Relaxed surfaces of Ba4Cu3Mn2O4S4 (Ibam)

Miller indices refer to the conventional cell with roughly a = 5.9 Å, b = 11.7 Å, c = 17.9 Å. A slab's termination, or an adsorbate's site, needn't be the most stable one. Unless it was free, the lattice is the bulk crystal's, which may come from another functional.

A (011) slab (32 Ba, 24 Cu, 16 Mn, 32 O and 32 S atoms, net moment 0.1 μB), relaxed in r2SCAN with the first 72 atoms held:
136
Lattice="5.7849 0 0 0 21.5385 0 0 0 35.323" pbc="T T F"
Mn 4.299 10.117 12.781
Mn 1.407 20.886 12.781
S 4.262 3.611 13.423
S 1.369 14.38 13.423
Ba 1.394 8.505 13.758
Ba 4.287 19.274 13.758
O 2.835 0.119 13.991
O 5.728 0.115 13.984
Cu 2.892 5.502 13.988
O 2.835 10.884 13.984
O 5.728 10.888 13.991
Cu 0 16.271 13.988
Ba 1.394 2.499 14.217
Ba 4.287 13.268 14.217
S 4.262 7.393 14.553
S 1.369 18.162 14.553
Mn 4.299 0.886 15.194
Mn 1.407 11.655 15.194
S 1.523 5.215 15.94
S 4.416 15.984 15.94
Ba 4.287 10.088 16.243
Ba 1.394 20.858 16.243
O 0 1.672 16.428
O 2.892 1.672 16.428
Cu 0 7.009 16.352
O 0 12.441 16.428
O 2.892 12.441 16.428
Cu 2.892 17.778 16.352
Cu 2.892 7.105 16.504
Cu 0 17.874 16.504
Ba 4.391 4.025 16.613
Ba 1.498 14.794 16.613
S 1.369 8.899 16.916
S 4.262 19.668 16.916
Mn 1.486 2.458 17.662
Mn 4.378 13.227 17.662
S 4.416 6.721 18.303
S 1.523 17.49 18.303
Ba 4.391 0.846 18.639
Ba 1.498 11.615 18.639
O 0.057 3.229 18.872
O 2.949 3.225 18.865
Cu 0 8.612 18.868
O 0.057 13.995 18.865
O 2.949 13.999 18.872
Cu 2.892 19.381 18.868
Ba 1.498 5.609 19.098
Ba 4.391 16.378 19.098
S 4.416 10.503 19.433
S 1.523 21.272 19.433
Mn 4.378 3.996 20.075
Mn 1.486 14.766 20.075
S 1.369 8.325 20.821
S 4.262 19.095 20.821
Ba 1.498 2.43 21.124
Ba 4.391 13.199 21.124
Cu 2.892 10.119 21.233
Cu 0 20.888 21.233
O 0 4.782 21.309
O 2.892 4.782 21.309
O 0 15.552 21.309
O 2.892 15.552 21.309
Cu 0 10.215 21.384
Cu 2.892 20.985 21.384
Ba 4.287 7.135 21.493
Ba 1.394 17.905 21.493
S 4.416 1.24 21.796
S 1.523 12.009 21.796
Mn 1.407 5.569 22.542
Mn 4.299 16.338 22.542
S 4.262 9.831 23.184
S 1.369 20.601 23.184
S 1.446 15.385 7.891
Mn 1.454 17.671 8.231
Cu 1.442 13.283 8.406
S 4.328 0.082 8.522
S 1.433 11.144 8.597
Ba 1.473 5.774 8.828
Cu 4.358 2.199 8.883
Ba 4.342 15.938 8.909
Ba 4.331 9.947 9.09
O 2.959 18.333 9.216
O 5.754 18.364 9.217
Ba 1.435 20.96 9.239
O 0.145 7.816 9.424
O 2.767 7.83 9.432
S 4.371 4.219 9.615
Mn 4.345 19.33 10.221
Mn 1.447 8.685 10.354
S 4.266 13.163 10.873
S 1.404 1.941 11.17
Ba 4.362 6.955 11.318
Cu 2.838 3.828 11.364
Ba 1.47 17.791 11.427
Cu 0.028 3.89 11.477
O 2.908 20.029 11.475
O 5.758 20.033 11.489
O 2.882 9.445 11.598
O 5.736 9.443 11.594
Ba 4.301 0.862 11.744
Ba 1.404 11.723 11.655
Cu 5.633 14.686 11.82
Cu 2.975 14.756 11.899
S 1.506 5.661 12.047
S 4.379 16.603 11.996
Cu 0.171 0.981 23.488
Ba 4.286 3.982 23.514
Ba 1.411 14.789 23.506
O 2.837 6.218 23.775
O 5.7 6.216 23.768
O 2.872 17.105 23.761
O 5.702 17.108 23.767
Ba 4.272 19.419 23.898
Ba 1.371 8.714 24.041
Cu 3.143 11.669 24.051
S 4.23 13.743 24.213
S 1.305 2.542 24.693
Cu 5.636 12.218 24.827
Mn 4.264 6.984 24.941
Mn 1.394 17.768 25.11
O 2.951 7.806 25.946
O 5.583 7.796 25.948
S 1.564 11.364 25.865
Ba 4.295 16.333 26.104
O 2.832 18.824 26.133
O 5.74 18.823 26.138
Cu 5.427 2.416 26.172
Cu 2.988 2.454 26.154
Ba 1.356 5.711 26.172
Ba 1.393 21.048 26.28
Cu 1.466 13.455 26.432
S 4.213 4.275 26.712
Ba 4.282 9.719 26.691
S 1.406 15.58 26.741
S 4.262 0.504 26.907
Mn 4.286 19.65 27.06

A (011) slab (32 Ba, 24 Cu, 16 Mn, 32 O and 32 S atoms), relaxed in r2SCAN with the first 68 atoms held:
136
Lattice="5.7849 0 0 0 21.5385 0 0 0 34.5772" pbc="T T F"
Mn 4.299 3.896 12.781
Mn 1.407 14.666 12.781
S 1.369 8.159 13.423
S 4.262 18.928 13.423
Ba 1.394 2.284 13.758
Ba 4.287 13.053 13.758
O 2.835 4.663 13.984
O 5.728 4.668 13.991
Cu 0 10.05 13.988
O 2.835 15.437 13.991
O 5.728 15.433 13.984
Cu 2.892 20.819 13.988
Ba 4.287 7.047 14.217
Ba 1.394 17.816 14.217
S 4.262 1.172 14.553
S 1.369 11.941 14.553
Mn 1.407 5.435 15.194
Mn 4.299 16.204 15.194
S 4.416 9.764 15.94
S 1.523 20.533 15.94
Ba 4.287 3.868 16.243
Ba 1.394 14.637 16.243
Cu 0 0.788 16.352
O 0 6.221 16.428
O 2.892 6.221 16.428
Cu 2.892 11.557 16.352
O 0 16.99 16.428
O 2.892 16.99 16.428
Cu 2.892 0.884 16.504
Cu 0 11.653 16.504
Ba 1.498 8.574 16.613
Ba 4.391 19.343 16.613
S 1.369 2.678 16.916
S 4.262 13.447 16.916
Mn 4.378 7.007 17.662
Mn 1.486 17.776 17.662
S 4.416 0.5 18.303
S 1.523 11.27 18.303
Ba 1.498 5.394 18.639
Ba 4.391 16.163 18.639
Cu 0 2.391 18.868
O 0.057 7.774 18.865
O 2.949 7.778 18.872
Cu 2.892 13.16 18.868
O 0.057 18.547 18.872
O 2.949 18.543 18.865
Ba 4.391 10.158 19.098
Ba 1.498 20.927 19.098
S 4.416 4.282 19.433
S 1.523 15.051 19.433
Mn 1.486 8.545 20.075
Mn 4.378 19.314 20.075
S 1.369 2.105 20.821
S 4.262 12.874 20.821
Ba 4.391 6.978 21.124
Ba 1.498 17.747 21.124
Cu 2.892 3.898 21.233
Cu 0 14.668 21.233
O 0 9.331 21.309
O 2.892 9.331 21.309
O 0 20.1 21.309
O 2.892 20.1 21.309
Cu 0 3.995 21.384
Cu 2.892 14.764 21.384
Ba 4.287 0.915 21.493
Ba 1.394 11.684 21.493
S 1.523 5.788 21.796
S 4.416 16.557 21.796
S 1.442 9.092 8.024
S 4.335 19.861 8.023
Mn 4.339 0.648 8.173
Mn 1.447 11.417 8.173
Cu 1.437 6.968 8.418
Cu 4.329 17.737 8.418
S 1.422 4.821 8.586
S 4.314 15.59 8.586
Ba 4.337 9.793 8.902
Ba 1.445 20.562 8.902
O 2.888 1.414 9.146
O 5.78 12.184 9.146
O 0.021 1.385 9.155
Ba 4.316 3.943 9.198
O 2.914 12.154 9.155
Ba 1.423 14.712 9.198
Mn 1.442 2.408 10.166
Mn 4.335 13.177 10.166
S 4.267 6.916 10.879
S 1.374 17.685 10.879
Ba 4.353 0.844 11.392
Ba 1.461 11.613 11.392
O 2.897 3.154 11.496
O 5.73 3.157 11.499
O 0.004 13.923 11.496
O 2.837 13.926 11.499
Ba 1.403 5.45 11.693
Ba 4.296 16.22 11.693
Cu 5.633 8.467 11.815
Cu 2.74 19.236 11.815
Cu 2.97 8.539 11.889
Cu 0.077 19.308 11.889
S 4.376 10.39 11.968
S 1.483 21.16 11.968
Mn 4.301 10.096 22.539
Mn 1.409 20.865 22.539
S 4.253 3.682 23.181
S 1.36 14.451 23.181
Ba 1.411 8.526 23.447
Ba 4.304 19.295 23.447
O 2.83 0.021 23.698
O 5.744 0.02 23.683
O 2.852 10.789 23.683
O 5.723 10.79 23.698
Cu 2.901 5.46 23.91
Cu 0.008 16.23 23.91
Ba 1.384 2.477 24.028
Ba 4.277 13.246 24.028
S 4.298 7.36 24.406
S 1.406 18.129 24.406
Mn 4.289 0.741 24.929
Mn 1.396 11.51 24.929
Cu 0.18 6.963 25.841
Cu 3.073 17.732 25.841
O 2.993 1.581 25.896
O 5.606 1.551 25.9
S 1.532 5.108 25.924
Cu 2.675 7.081 25.931
O 0.101 12.35 25.896
O 2.713 12.321 25.9
S 4.424 15.877 25.924
Cu 5.567 17.85 25.931
Ba 4.294 10.245 26.165
Ba 1.402 21.014 26.165
Ba 4.343 3.62 26.507
Ba 1.451 14.389 26.507
S 1.38 8.826 26.633
S 4.272 19.595 26.633

A (012) slab (32 Ba, 24 Cu, 16 Mn, 32 O and 32 S atoms), relaxed in r2SCAN with the first 52 atoms held:
136
Lattice="5.7849 0 0 0 29.4255 0 0 0 29.7803" pbc="T T F"
S 1.523 2.128 12.197
S 4.262 16.84 12.197
Ba 1.498 9.06 12.619
Ba 4.287 23.773 12.619
Mn 1.486 12.509 12.929
Mn 4.299 27.222 12.929
Ba 4.391 1.228 13.226
Ba 1.394 15.941 13.226
S 4.416 8.275 13.738
S 1.369 22.988 13.738
Cu 0 6.304 13.832
O 0 13.66 13.832
O 2.892 13.66 13.832
Cu 0 21.016 13.832
O 0 28.373 13.832
O 2.892 28.373 13.832
S 4.416 4.332 13.927
S 1.369 19.045 13.927
Ba 4.391 11.379 14.439
Ba 1.394 26.092 14.439
Mn 1.486 0.098 14.735
Mn 4.299 14.811 14.735
Ba 1.498 3.547 15.045
Ba 4.287 18.26 15.045
S 1.523 10.48 15.468
S 4.262 25.192 15.468
O 0.057 1.227 15.621
O 2.949 1.221 15.616
Cu 2.892 8.51 15.563
O 2.835 15.934 15.616
O 5.728 15.94 15.621
Cu 2.892 23.223 15.563
Cu 0 8.651 15.674
Cu 0 23.364 15.674
S 1.369 6.681 15.769
S 4.416 21.394 15.769
Ba 1.394 13.614 16.192
Ba 4.391 28.326 16.192
Mn 4.378 2.35 16.502
Mn 1.407 17.063 16.502
Ba 4.287 5.782 16.798
Ba 1.498 20.494 16.798
S 4.262 12.828 17.31
S 1.523 27.541 17.31
O 0 3.501 17.405
O 2.892 3.501 17.405
Cu 2.892 10.857 17.405
O 0 18.213 17.405
O 2.892 18.213 17.405
Cu 2.892 25.57 17.405
S 4.262 8.886 17.499
S 1.523 23.598 17.499
Ba 4.294 8.607 7.97
Ba 1.49 23.32 7.97
S 1.658 1.369 8.122
S 4.127 16.081 8.122
Cu 4.25 13.919 8.233
Cu 1.535 28.631 8.234
S 4.326 11.784 8.597
S 1.459 26.497 8.597
O 0.087 6.872 8.741
O 2.704 6.859 8.732
O 3.081 21.572 8.732
O 5.698 21.585 8.741
Ba 1.39 4.592 8.853
Ba 4.395 19.305 8.853
Cu 5.679 0.877 9.269
Cu 0.106 15.589 9.269
Mn 1.404 7.884 9.525
Mn 4.381 22.597 9.525
Ba 1.441 11.417 9.636
Ba 4.344 26.13 9.636
Cu 3.28 1.667 9.681
Cu 2.505 16.379 9.68
S 4.275 3.643 10.171
O 0.023 9.104 10.222
O 2.829 9.088 10.223
S 1.51 18.355 10.171
O 2.956 23.8 10.223
O 5.762 23.817 10.222
S 1.497 14.424 10.49
S 4.288 29.137 10.491
Ba 4.279 6.708 10.904
Ba 1.506 21.42 10.904
Mn 4.351 10.318 11.033
Mn 1.434 25.031 11.033
Ba 4.352 13.707 11.472
Ba 1.433 28.42 11.473
Cu 0.044 3.879 11.888
S 1.361 5.872 11.914
Cu 5.741 18.591 11.888
S 4.424 20.585 11.914
Cu 2.883 4.008 12.019
Cu 2.902 18.721 12.019
O 0.087 11.424 12.059
O 2.887 11.427 12.056
O 2.898 26.14 12.056
O 5.698 26.137 12.059
Ba 1.487 1.202 17.974
Ba 4.298 15.915 17.974
Mn 1.455 4.626 18.388
Ba 1.427 8.155 18.381
Mn 4.33 19.338 18.388
Ba 4.358 22.868 18.381
S 4.344 0.516 18.972
S 1.441 15.229 18.972
O 2.933 5.942 19.266
O 5.782 5.937 19.282
O 0.003 20.651 19.282
O 2.852 20.656 19.267
S 1.766 11.293 19.506
S 4.019 26.006 19.505
Ba 4.371 3.546 19.771
Ba 1.414 18.259 19.771
Mn 4.388 7.26 19.89
Mn 1.397 21.973 19.891
Cu 2.511 13.501 20.009
Cu 3.274 28.213 20.009
Ba 4.645 10.941 20.051
Ba 1.14 25.654 20.051
Cu 0.088 14.294 20.379
Cu 5.697 29.006 20.379
O 0.087 8.414 20.754
O 5.698 23.127 20.754
S 1.5 3.213 20.887
O 3.023 8.26 20.885
S 4.285 17.927 20.888
O 2.761 22.974 20.885
Mn 1.638 9.55 21.125
Mn 4.147 24.264 21.125
Cu 1.637 1.117 21.322
Cu 4.148 15.831 21.322
Ba 1.482 6.235 21.42
Ba 4.302 20.949 21.42
S 4.166 13.683 21.552
S 1.619 28.394 21.552

A (001) slab (16 Ba, 12 Cu, 8 Mn, 16 O and 16 S atoms), relaxed in r2SCAN:
68
Lattice="5.7849 0 0 0 11.5752 0 0 0 33.9637" pbc="T T F"
Cu 2.892 5.788 8.194
Cu 2.72 2.966 8.372
Cu 3.065 8.61 8.372
S 4.356 4.324 8.72
S 1.428 7.251 8.72
S 1.453 1.545 9.426
S 4.332 10.03 9.426
Ba 4.366 1.446 10.467
Ba 1.419 10.129 10.467
Ba 1.341 4.436 10.646
Ba 4.444 7.139 10.646
Mn 1.443 1.465 12.246
Mn 4.342 10.111 12.246
O 0 0 12.36
O 2.892 0 12.379
O 2.861 2.923 12.437
O 5.723 2.915 12.441
O 0.062 8.661 12.441
O 2.924 8.652 12.437
O 0 5.788 12.535
O 2.892 5.788 12.485
Mn 4.289 4.313 12.599
Mn 1.496 7.262 12.599
Ba 4.305 1.362 14.255
Ba 1.48 10.213 14.255
Ba 1.388 4.309 14.371
Ba 4.397 7.267 14.371
S 4.255 4.276 15.598
S 1.53 7.299 15.598
S 1.377 1.477 15.791
S 4.408 10.098 15.791
Cu 0 0 16.996
Cu 2.982 2.804 16.986
Cu 5.695 2.984 16.976
Cu 2.892 5.788 16.966
Cu 0.09 8.592 16.976
Cu 2.803 8.771 16.986
S 1.515 4.31 18.171
S 4.27 7.265 18.171
S 4.422 1.511 18.365
S 1.363 10.064 18.365
Ba 1.505 1.479 19.591
Ba 4.28 10.096 19.591
Ba 4.373 4.426 19.708
Ba 1.412 7.149 19.708
O 2.892 0 21.427
Mn 4.388 1.474 21.361
Mn 1.397 10.101 21.361
O 0 0 21.476
O 0.032 2.864 21.525
O 2.954 2.873 21.521
O 2.831 8.702 21.521
O 5.753 8.711 21.525
O 0 5.788 21.584
O 2.892 5.788 21.602
Mn 1.449 4.323 21.717
Mn 4.336 7.252 21.717
Ba 1.551 1.352 23.315
Ba 4.234 10.224 23.315
Ba 4.311 4.341 23.496
Ba 1.474 7.234 23.496
S 1.44 4.243 24.535
S 4.345 7.332 24.535
S 4.32 1.463 25.244
S 1.464 10.112 25.244
Cu 0.173 2.821 25.59
Cu 5.612 8.754 25.59
Cu 0 0 25.768

A (010) slab (16 Ba, 12 Cu, 8 Mn, 16 O and 16 S atoms), relaxed in r2SCAN:
68
Lattice="5.7849 0 0 0 18.1637 0 0 0 27.3828" pbc="T T F"
O 2.905 0 8.272
O 0.012 9.082 8.272
Ba 4.259 1.983 9.111
Ba 1.366 7.099 9.111
Ba 1.366 11.065 9.111
Ba 4.259 16.18 9.111
Mn 1.601 0 9.535
S 1.418 3.203 9.468
S 4.311 5.878 9.468
Mn 4.493 9.082 9.535
S 4.311 12.286 9.468
S 1.418 14.961 9.468
O 2.836 9.082 10.649
O 5.729 0 10.65
Cu 2.87 4.549 10.714
Cu 5.764 4.534 10.714
Cu 2.87 13.615 10.714
Cu 5.764 13.63 10.714
O 2.947 0 10.971
O 0.054 9.082 10.97
Mn 4.385 0 12.235
Mn 1.491 9.082 12.235
Ba 1.448 1.867 12.255
S 4.332 3.251 12.258
S 1.439 5.832 12.258
Ba 4.34 7.215 12.254
Ba 4.34 10.949 12.254
S 1.439 12.331 12.258
S 4.332 14.913 12.258
Ba 1.448 16.297 12.255
O 0.063 0 13.635
O 2.955 9.082 13.635
O 2.956 0 13.748
Cu 2.887 4.541 13.691
Cu 5.779 4.541 13.692
O 0.062 9.082 13.748
Cu 2.887 13.623 13.691
Cu 5.779 13.623 13.692
Mn 1.492 0 15.148
Ba 4.341 1.867 15.128
S 1.439 3.251 15.125
S 4.331 5.832 15.125
Ba 1.447 7.215 15.129
Mn 4.384 9.082 15.148
Ba 1.447 10.949 15.129
S 4.331 12.331 15.125
S 1.439 14.913 15.125
Ba 4.341 16.297 15.128
O 0.055 0 16.412
O 2.946 9.082 16.413
O 2.836 0 16.732
Cu 2.872 4.534 16.669
Cu 5.762 4.549 16.669
O 5.728 9.082 16.734
Cu 2.872 13.63 16.669
Cu 5.762 13.615 16.669
Mn 4.494 0 17.847
Mn 1.601 9.082 17.848
S 4.311 3.203 17.915
S 1.418 5.878 17.915
S 1.418 12.286 17.915
S 4.311 14.961 17.915
Ba 1.366 1.983 18.272
Ba 4.259 7.099 18.272
Ba 4.259 11.065 18.272
Ba 1.366 16.18 18.272
O 0.013 0 19.111
O 2.904 9.082 19.111

A (101) slab (32 Ba, 24 Cu, 16 Mn, 32 O and 32 S atoms, net moment 0.2 μB), relaxed in r2SCAN with the first 50 atoms held:
136
Lattice="11.5752 0 0 0 19.0627 0 0 0 26.8242" pbc="T T F"
S 10.083 2.681 11.569
S 4.295 12.212 11.569
S 4.295 2.634 11.716
S 10.083 12.166 11.716
O 0 8.654 12.034
O 2.89 8.671 11.98
O 5.788 8.654 12.034
O 0 18.185 12.034
O 5.788 18.185 12.034
O 8.678 18.202 11.98
O 8.685 8.636 12.088
O 2.898 18.168 12.088
S 1.493 5.141 12.353
S 7.28 14.673 12.353
S 7.28 5.095 12.499
S 1.493 14.626 12.499
Ba 4.367 6.434 12.791
Ba 10.155 15.966 12.791
Ba 10.155 6.403 12.889
Ba 4.367 15.934 12.889
Cu 2.804 3.449 13.412
Cu 5.788 3.449 13.412
Cu 8.771 3.449 13.412
Mn 1.463 8.227 13.375
Mn 7.25 8.203 13.45
Cu 0 12.98 13.412
Cu 2.983 12.98 13.412
Cu 8.592 12.98 13.412
Mn 1.463 17.734 13.45
Mn 7.25 17.758 13.375
Ba 10.155 0.495 13.935
Ba 4.367 10.027 13.935
Ba 4.367 0.464 14.034
Ba 10.155 9.995 14.034
S 7.28 1.803 14.325
S 1.493 11.335 14.325
S 1.493 1.757 14.472
S 7.28 11.288 14.472
O 2.898 7.793 14.736
O 8.685 17.324 14.736
O 0 7.776 14.79
O 5.788 7.776 14.79
O 8.678 7.759 14.844
O 0 17.307 14.79
O 2.89 17.29 14.844
O 5.788 17.307 14.79
S 4.295 4.264 15.109
S 10.083 13.795 15.109
S 10.083 4.217 15.255
S 4.295 13.748 15.255
S 7.119 12.081 7.265
Ba 4.127 11.28 8.247
Mn 7.284 10.042 8.291
Ba 4.546 2.044 8.434
Cu 7.93 13.696 8.418
Mn 1.427 0.922 8.508
Ba 9.859 2.294 8.509
Ba 10.374 11.699 8.544
S 1.614 13.097 8.644
Cu 3.173 14.535 8.669
S 1.453 3.256 8.817
S 7.125 3.683 9.016
S 9.516 15.019 9.059
O 11.526 0.133 9.434
O 3.044 9.48 9.447
O 5.772 9.519 9.381
O 2.874 0.084 9.464
O 5.587 0.14 9.53
O 8.861 0.208 9.497
O 8.699 9.634 9.496
O 11.369 9.613 9.523
S 4.563 15.905 9.469
S 4.262 6.116 9.709
S 10.15 5.944 9.772
Ba 1.369 7.48 9.765
Ba 7.33 17.159 9.803
Ba 7.248 7.194 10.015
Ba 1.383 16.949 10.044
Cu 2.759 4.474 10.398
Cu 5.414 4.276 10.451
Cu 5.046 14.005 10.503
Cu 0.065 4.397 10.631
Mn 4.341 8.939 10.646
Cu 8.648 4.378 10.655
Mn 10.101 9.061 10.741
Mn 4.325 18.609 10.726
Mn 10.118 18.797 10.726
Cu 2.504 13.607 10.785
Cu 8.787 13.881 10.832
Ba 1.432 10.772 11.148
Ba 7.187 1.393 11.186
Ba 7.169 10.898 11.369
Ba 1.412 1.45 11.492
Ba 7.199 14.979 15.332
Ba 1.382 5.532 15.456
Ba 1.399 15.037 15.638
Ba 7.22 5.658 15.677
Cu 2.999 2.548 15.992
Cu 8.291 2.822 16.04
Mn 4.314 7.369 16.083
Mn 4.33 16.695 16.098
Mn 10.112 16.884 16.099
Mn 10.128 7.491 16.178
Cu 5.853 12.032 16.193
Cu 2.86 12.051 16.169
Cu 10.834 2.424 16.321
Cu 8.547 11.955 16.426
Cu 11.202 12.153 16.373
Ba 1.46 9.235 16.81
Ba 7.17 18.543 16.78
Ba 1.542 18.333 17.021
Ba 7.156 8.95 17.059
S 10.05 10.313 17.115
S 4.362 10.485 17.052
O 2.912 6.796 17.328
O 5.582 6.816 17.301
O 3.074 16.221 17.327
O 11.374 16.29 17.294
S 10.35 0.524 17.356
O 8.832 6.949 17.378
O 11.56 6.91 17.443
O 5.738 16.296 17.39
O 8.662 16.346 17.36
S 3.728 1.41 17.765
S 1.338 12.746 17.809
S 7.241 13.173 18.007
Cu 8.961 1.894 18.155
S 7.402 3.332 18.18
Ba 4.586 4.73 18.28
Ba 4.072 14.135 18.315
Mn 7.215 15.507 18.317
Cu 2.142 2.733 18.406
Ba 10.334 14.385 18.39
Mn 1.497 6.387 18.534
Ba 9.914 5.149 18.577
S 1.331 4.349 19.559

A (013) slab (32 Ba, 24 Cu, 16 Mn, 32 O and 32 S atoms, net moment 1.1 μB), relaxed in r2SCAN with the first 50 atoms held:
136
Lattice="5.7849 0 0 0 39.189 0 0 0 26.5335" pbc="T T F"
S 1.523 2.299 11.431
S 4.416 21.894 11.431
Ba 1.394 5.513 11.572
Ba 4.287 25.108 11.572
Cu 2.892 0.38 11.884
O 0 10.257 11.925
O 2.892 10.257 11.925
Cu 0 19.975 11.884
O 0 29.851 11.925
O 2.892 29.851 11.925
Cu 0 0.539 11.967
Cu 2.892 20.133 11.967
Ba 4.391 15 12.279
Ba 1.498 34.595 12.279
S 4.262 18.214 12.42
S 1.369 37.809 12.42
Mn 4.378 11.553 12.603
Mn 1.486 31.147 12.603
S 4.262 4.945 12.815
S 1.369 24.539 12.815
Ba 4.287 8.125 12.938
Ba 1.394 27.719 12.938
Cu 2.892 3.024 13.267
O 0.057 12.818 13.265
O 2.949 12.824 13.269
Cu 0 22.618 13.267
O 0.057 32.419 13.269
O 2.949 32.412 13.265
Ba 1.394 17.517 13.596
Ba 4.287 37.112 13.596
S 4.262 1.103 13.719
S 1.369 20.697 13.719
Mn 1.486 14.089 13.93
Mn 4.378 33.684 13.93
S 1.369 7.428 14.113
S 4.262 27.022 14.113
Ba 1.498 10.641 14.254
Ba 4.391 30.236 14.254
Cu 0 5.508 14.566
Cu 2.892 5.667 14.65
O 0 15.385 14.608
O 2.892 15.385 14.608
Cu 2.892 25.103 14.566
Cu 0 25.262 14.65
O 0 34.98 14.608
O 2.892 34.98 14.608
Ba 1.394 0.534 14.962
Ba 4.287 20.129 14.962
S 1.523 3.748 15.103
S 4.416 23.342 15.103
O 0.509 2.426 8.224
O 3.413 21.983 8.241
Ba 1.401 7.088 8.324
Ba 4.251 26.661 8.313
S 4.252 29.725 8.337
Cu 2.982 31.454 8.258
S 4.077 16.776 8.468
S 1.258 36.467 8.509
S 1.419 10.011 8.696
Mn 1.444 3.876 8.75
Mn 4.333 23.429 8.775
Ba 1.443 0.257 8.869
Ba 4.336 19.771 8.882
Cu 1.361 34.397 8.881
Cu 4.135 14.722 9.026
O 2.907 5.095 9.274
O 5.715 5.164 9.336
O 5.772 24.702 9.252
O 2.816 24.761 9.322
S 1.506 32.403 9.536
Ba 4.312 9.845 9.572
Cu 0.047 16.437 9.722
Ba 1.329 29.322 9.654
Cu 3.005 36.119 9.78
S 4.346 12.82 9.944
Ba 4.441 2.923 10.039
Mn 4.297 6.304 9.994
Cu 2.441 17.284 9.982
Mn 1.384 25.874 9.983
Cu 5.408 36.887 10.047
Ba 1.549 22.487 10.053
S 1.502 19.369 10.18
S 4.392 38.946 10.192
O 5.727 27.184 10.428
O 2.894 7.555 10.456
O 5.651 7.578 10.467
O 2.747 27.198 10.456
Ba 1.461 12.431 10.82
Ba 4.416 32.002 10.927
Mn 1.426 9.066 11.081
S 1.479 15.57 11.148
Mn 4.274 28.563 11.207
S 4.392 35.124 11.19
S 1.5 29.707 15.343
Mn 1.381 36.268 15.326
S 4.372 10.072 15.385
Mn 4.318 16.576 15.452
Ba 1.524 32.829 15.606
Ba 4.353 13.211 15.714
O 0.001 18.086 16.077
O 2.758 18.064 16.067
O 2.834 37.647 16.106
O 5.639 37.633 16.078
S 1.5 25.885 16.342
S 4.395 6.272 16.353
Ba 4.442 3.155 16.481
Mn 1.404 19.337 16.539
Ba 1.548 22.719 16.495
Cu 2.515 27.944 16.486
Cu 5.334 8.358 16.551
S 1.454 12.822 16.589
Mn 4.276 38.957 16.551
Cu 2.939 9.205 16.812
Cu 0.113 28.712 16.753
Ba 4.221 35.509 16.88
Ba 1.419 15.797 16.962
S 4.398 32.428 16.997
O 5.708 0.881 17.211
O 2.823 20.478 17.197
O 2.879 0.94 17.282
O 0.015 20.547 17.259
Cu 1.243 10.92 17.507
Ba 1.444 5.871 17.652
Ba 4.335 25.385 17.664
Cu 4.253 30.434 17.653
Mn 1.441 2.213 17.759
S 4.312 15.631 17.837
Mn 4.336 21.765 17.783
S 4.151 28.364 18.025
S 1.185 8.866 18.065
Ba 4.294 18.554 18.21
S 1.36 35.106 18.197
Ba 1.359 38.17 18.221
O 0.52 3.659 18.292
O 3.402 23.216 18.31
Cu 0.09 33.377 18.276
